Relaxed structures: Pa-3 PtP2(110) on P63/mmc WSe2(0001)

2 cells of PtP2(110) on 10 of WSe2(0001), with [001] along [1-100]; the film is strained by +2.1% and +0.0% in the plane and −0.7% along its normal. The learned potential PET-MAD placed the film on the substrate, for up to three pairs of terminations. DFT then relaxed up to 6 Å on each side of the interface, with the rest of the substrate held and the rest of the film rigid, and the same atoms of each slab alone.

The interface (88 P, 44 Pt, 80 Se and 40 W atoms), relaxed in r2SCAN+rVV10:
252
Lattice="0 5.7146 0 -16.4966 0 0 0 0 60.48" pbc="T T F"
Se -14.841 0.946 6.758
Se -11.541 0.946 6.758
Se -8.242 0.946 6.758
Se -4.942 0.946 6.758
Se -1.643 0.946 6.758
Se -16.49 3.803 6.758
Se -13.191 3.803 6.758
Se -9.892 3.803 6.758
Se -6.592 3.803 6.758
Se -3.293 3.803 6.758
W -16.493 1.898 8.422
W -13.194 1.898 8.422
W -9.894 1.898 8.422
W -6.595 1.898 8.422
W -3.296 1.898 8.422
W -14.843 4.755 8.422
W -11.544 4.755 8.422
W -8.245 4.755 8.422
W -4.945 4.755 8.422
W -1.646 4.755 8.422
Se -14.843 0.945 10.082
Se -11.544 0.945 10.082
Se -8.245 0.945 10.082
Se -4.945 0.945 10.082
Se -1.646 0.945 10.082
Se -16.493 3.803 10.082
Se -13.193 3.803 10.082
Se -9.894 3.803 10.082
Se -6.595 3.803 10.082
Se -3.296 3.803 10.082
Se -13.197 1.905 13.398
Se -9.898 1.905 13.398
Se -6.599 1.905 13.398
Se -3.299 1.905 13.398
Se 0 1.905 13.398
Se -14.847 4.762 13.398
Se -11.548 4.762 13.398
Se -8.248 4.762 13.398
Se -4.949 4.762 13.398
Se -1.65 4.762 13.398
W -14.847 0.952 15.064
W -11.548 0.952 15.064
W -8.248 0.952 15.064
W -4.949 0.952 15.064
W -1.65 0.952 15.064
W -13.197 3.81 15.064
W -9.898 3.81 15.064
W -6.599 3.81 15.064
W -3.299 3.81 15.064
W 0 3.81 15.064
Se -13.197 1.905 16.73
Se -9.898 1.905 16.73
Se -6.599 1.905 16.73
Se -3.299 1.905 16.73
Se 0 1.905 16.73
Se -14.847 4.762 16.73
Se -11.548 4.762 16.73
Se -8.248 4.762 16.73
Se -4.949 4.762 16.73
Se -1.65 4.762 16.73
Se -14.847 0.952 19.94
Se -11.548 0.952 19.94
Se -8.248 0.952 19.94
Se -4.949 0.952 19.94
Se -1.65 0.952 19.94
Se -13.197 3.81 19.94
Se -9.898 3.81 19.94
Se -6.599 3.81 19.94
Se -3.299 3.81 19.94
Se 0 3.81 19.94
W -13.197 1.905 21.606
W -9.898 1.905 21.606
W -6.599 1.905 21.606
W -3.299 1.905 21.606
W 0 1.905 21.606
W -14.847 4.762 21.606
W -11.548 4.762 21.606
W -8.248 4.762 21.606
W -4.949 4.762 21.606
W -1.65 4.762 21.606
Se -14.847 0.952 23.272
Se -11.548 0.952 23.272
Se -8.248 0.952 23.272
Se -4.949 0.952 23.272
Se -1.65 0.952 23.272
Se -13.197 3.81 23.272
Se -9.898 3.81 23.272
Se -6.599 3.81 23.272
Se -3.299 3.81 23.272
Se 0 3.81 23.272
Se -11.568 2.817 26.432
Se -13.226 5.687 26.433
Se -9.902 5.7 26.43
Se -14.887 2.822 26.457
Se -8.246 2.832 26.48
Se -4.958 2.847 26.54
Se -1.691 2.84 26.519
Se -6.604 5.709 26.504
Se -3.32 5.714 26.528
Se -0.044 5.695 26.479
W -13.219 1.879 28.108
W -9.927 1.881 28.11
W -0.018 1.883 28.149
W -14.871 4.729 28.105
W -11.552 4.727 28.071
W -8.29 4.742 28.124
W -6.625 1.893 28.183
W -3.316 1.889 28.21
W -1.665 4.746 28.176
W -4.966 4.764 28.186
Se -13.192 5.66 29.721
Se -14.85 2.833 29.802
Se -11.578 2.839 29.779
Se -8.307 2.845 29.817
Se -16.482 5.69 29.804
Se -9.949 5.7 29.765
Se -6.67 5.677 29.807
Se -1.638 2.84 29.854
Se -4.975 2.869 29.862
Se -3.306 5.69 29.866
P -5.188 0.756 32.293
P -13.548 0.928 32.367
P -9.16 5.14 32.928
P -1.002 5.167 32.921
P -7.405 0.815 33.112
P -15.764 0.856 33.144
Pt -12.741 2.93 33.19
Pt -4.517 2.866 33.18
Pt -8.352 2.991 33.175
Pt -0.197 3.015 33.195
P -12.604 5.204 33.806
P -4.375 5.154 33.877
P -10.516 2.335 33.961
P -2.325 2.32 33.972
Pt -10.466 0.146 34.931
Pt -2.25 0.13 34.95
P -7.266 3.64 35.049
P -15.524 3.657 35.033
Pt -14.643 0.139 35.127
Pt -6.38 0.118 35.147
P -5.536 2.34 35.129
P -13.784 2.362 35.115
P -10.504 3.593 35.806
P -2.27 3.585 35.819
P -8.472 0.746 36.138
P -0.235 0.748 36.137
P -11.64 0.749 36.986
P -3.402 0.744 37.004
Pt -12.553 2.984 37.022
Pt -8.468 2.975 37.015
Pt -4.307 2.98 37.033
Pt -0.22 2.976 37.01
P -13.434 5.208 37.052
P -5.188 5.202 37.075
P -8.447 5.211 37.918
P -0.199 5.211 37.918
P -14.635 2.354 38.138
P -6.387 2.354 38.138
Pt -14.636 0.119 39.031
Pt -10.512 0.118 39.031
Pt -6.387 0.119 39.031
Pt -2.264 0.118 39.031
P -9.618 2.347 39.029
P -1.369 2.347 39.029
P -11.411 3.603 39.032
P -3.162 3.603 39.032
P -14.639 3.599 39.924
P -6.391 3.599 39.924
P -12.576 0.742 40.143
P -4.328 0.742 40.143
P -15.804 0.743 41.035
P -7.556 0.743 41.035
Pt -12.575 2.978 41.037
Pt -8.451 2.976 41.035
Pt -4.326 2.978 41.037
Pt -0.203 2.976 41.035
P -9.347 5.208 41.036
P -1.099 5.208 41.036
P -12.571 5.211 41.928
P -4.323 5.211 41.928
P -10.511 2.354 42.148
P -2.263 2.354 42.148
Pt -14.637 0.118 43.041
Pt -10.511 0.119 43.042
Pt -6.388 0.118 43.041
Pt -2.263 0.119 43.042
P -13.742 2.347 43.04
P -5.494 2.347 43.04
P -15.535 3.603 43.042
P -7.286 3.603 43.042
P -10.515 3.599 43.935
P -2.267 3.599 43.935
P -8.452 0.742 44.153
P -0.204 0.742 44.153
P -11.68 0.743 45.046
P -3.431 0.743 45.046
Pt -12.576 2.976 45.045
Pt -8.45 2.978 45.047
Pt -4.327 2.976 45.045
Pt -0.202 2.978 45.047
P -13.471 5.208 45.046
P -5.223 5.208 45.046
P -8.447 5.211 45.938
P -0.199 5.211 45.938
P -14.635 2.354 46.159
P -6.387 2.354 46.159
Pt -14.636 0.119 47.052
Pt -10.512 0.118 47.051
Pt -6.387 0.119 47.052
Pt -2.264 0.118 47.051
P -9.618 2.347 47.05
P -1.369 2.347 47.05
P -11.411 3.603 47.053
P -3.162 3.603 47.053
P -14.639 3.599 47.945
P -6.391 3.599 47.945
P -12.576 0.742 48.164
P -4.328 0.742 48.164
P -15.848 0.757 49.009
P -7.599 0.757 49.009
Pt -8.474 2.976 49.042
Pt -0.225 2.976 49.042
Pt -12.56 2.977 49.071
Pt -4.311 2.977 49.071
P -9.381 5.212 49.082
P -1.133 5.212 49.082
P -12.543 5.21 49.946
P -4.294 5.21 49.946
P -10.501 2.361 50.271
P -2.253 2.361 50.271
Pt -14.644 0.128 50.916
Pt -6.396 0.128 50.916
P -15.495 3.619 50.942
P -7.246 3.619 50.942
P -13.772 2.31 51.018
P -5.524 2.31 51.018
Pt -10.524 0.094 51.162
Pt -2.276 0.094 51.162
P -10.454 3.602 52.118
P -2.206 3.602 52.118
P -8.367 0.773 52.266
P -0.119 0.773 52.266
Pt -12.612 2.927 52.858
Pt -4.364 2.927 52.858
Pt -16.49 3.081 52.899
Pt -8.242 3.081 52.899
P -13.589 5.085 52.93
P -5.341 5.085 52.93
P -11.835 0.765 53.154
P -3.587 0.765 53.154
P -15.738 5.113 53.845
P -7.49 5.113 53.845

The strained slab of Pa-3 PtP2(110) alone (88 P and 44 Pt atoms), relaxed in r2SCAN+rVV10:
132
Lattice="0 5.7146 0 -16.4966 0 0 0 0 35.84" pbc="T T F"
P -13.454 0.738 7.053
P -5.205 0.738 7.053
P -9.182 5.112 7.766
P -0.933 5.112 7.766
P -15.645 0.782 7.983
P -7.397 0.782 7.982
Pt -12.746 2.823 8.077
Pt -4.498 2.823 8.076
Pt -8.389 2.96 8.097
Pt -0.141 2.96 8.097
P -12.635 5.152 8.708
P -4.387 5.152 8.708
P -10.536 2.292 8.846
P -2.288 2.292 8.846
Pt -10.475 0.107 9.808
Pt -2.227 0.107 9.808
P -15.506 3.614 9.928
P -7.257 3.614 9.928
Pt -14.624 0.088 10.013
Pt -6.376 0.088 10.013
P -13.777 2.307 10.006
P -5.529 2.307 10.006
P -10.505 3.56 10.692
P -2.256 3.56 10.692
P -8.471 0.708 11.013
P -0.223 0.708 11.013
P -11.634 0.71 11.871
P -3.386 0.71 11.871
Pt -12.545 2.949 11.909
Pt -8.46 2.939 11.895
Pt -4.297 2.949 11.909
Pt -0.211 2.939 11.895
P -13.428 5.173 11.946
P -5.179 5.173 11.946
P -8.438 5.176 12.799
P -0.19 5.176 12.799
P -14.627 2.319 13.019
P -6.378 2.319 13.019
Pt -14.627 0.084 13.913
Pt -10.504 0.083 13.912
Pt -6.379 0.084 13.913
Pt -2.256 0.083 13.912
P -9.609 2.312 13.911
P -1.361 2.312 13.911
P -11.402 3.568 13.914
P -3.154 3.568 13.914
P -14.631 3.564 14.806
P -6.383 3.564 14.806
P -12.568 0.707 15.024
P -4.32 0.707 15.024
P -15.795 0.707 15.917
P -7.547 0.707 15.917
Pt -12.566 2.942 15.918
Pt -8.443 2.94 15.916
Pt -4.318 2.942 15.918
Pt -0.195 2.94 15.916
P -9.338 5.173 15.917
P -1.09 5.173 15.917
P -12.562 5.176 16.81
P -4.314 5.176 16.81
P -10.502 2.319 17.03
P -2.254 2.319 17.03
Pt -14.628 0.083 17.922
Pt -10.503 0.084 17.923
Pt -6.38 0.083 17.922
Pt -2.255 0.084 17.923
P -13.733 2.312 17.921
P -5.485 2.312 17.921
P -15.526 3.568 17.924
P -7.278 3.568 17.924
P -10.507 3.564 18.816
P -2.258 3.564 18.816
P -8.444 0.707 19.035
P -0.196 0.707 19.035
P -11.671 0.707 19.927
P -3.423 0.707 19.927
Pt -12.567 2.94 19.927
Pt -8.442 2.942 19.929
Pt -4.319 2.94 19.927
Pt -0.194 2.942 19.929
P -13.462 5.173 19.928
P -5.214 5.173 19.928
P -8.438 5.176 20.82
P -0.19 5.176 20.82
P -14.627 2.319 21.04
P -6.378 2.319 21.04
Pt -14.627 0.084 21.934
Pt -10.504 0.083 21.933
Pt -6.379 0.084 21.934
Pt -2.256 0.083 21.933
P -9.609 2.312 21.932
P -1.361 2.312 21.932
P -11.402 3.568 21.934
P -3.154 3.568 21.934
P -14.631 3.564 22.827
P -6.383 3.564 22.827
P -12.568 0.707 23.045
P -4.32 0.707 23.045
P -15.839 0.721 23.89
P -7.591 0.721 23.89
Pt -8.465 2.941 23.923
Pt -0.217 2.941 23.923
Pt -12.551 2.942 23.952
Pt -4.303 2.942 23.952
P -9.372 5.177 23.964
P -1.124 5.177 23.964
P -12.534 5.175 24.828
P -4.286 5.175 24.828
P -10.492 2.326 25.153
P -2.244 2.326 25.153
Pt -14.636 0.093 25.797
Pt -6.387 0.093 25.797
P -15.486 3.584 25.824
P -7.238 3.584 25.824
P -13.763 2.274 25.899
P -5.515 2.274 25.899
Pt -10.516 0.058 26.044
Pt -2.267 0.058 26.044
P -10.446 3.567 27
P -2.197 3.567 27
P -8.358 0.738 27.148
P -0.11 0.738 27.148
Pt -12.604 2.892 27.739
Pt -4.355 2.892 27.739
Pt -16.482 3.046 27.781
Pt -8.233 3.046 27.781
P -13.581 5.05 27.811
P -5.332 5.05 27.811
P -11.827 0.73 28.035
P -3.578 0.73 28.035
P -15.73 5.078 28.727
P -7.481 5.078 28.727
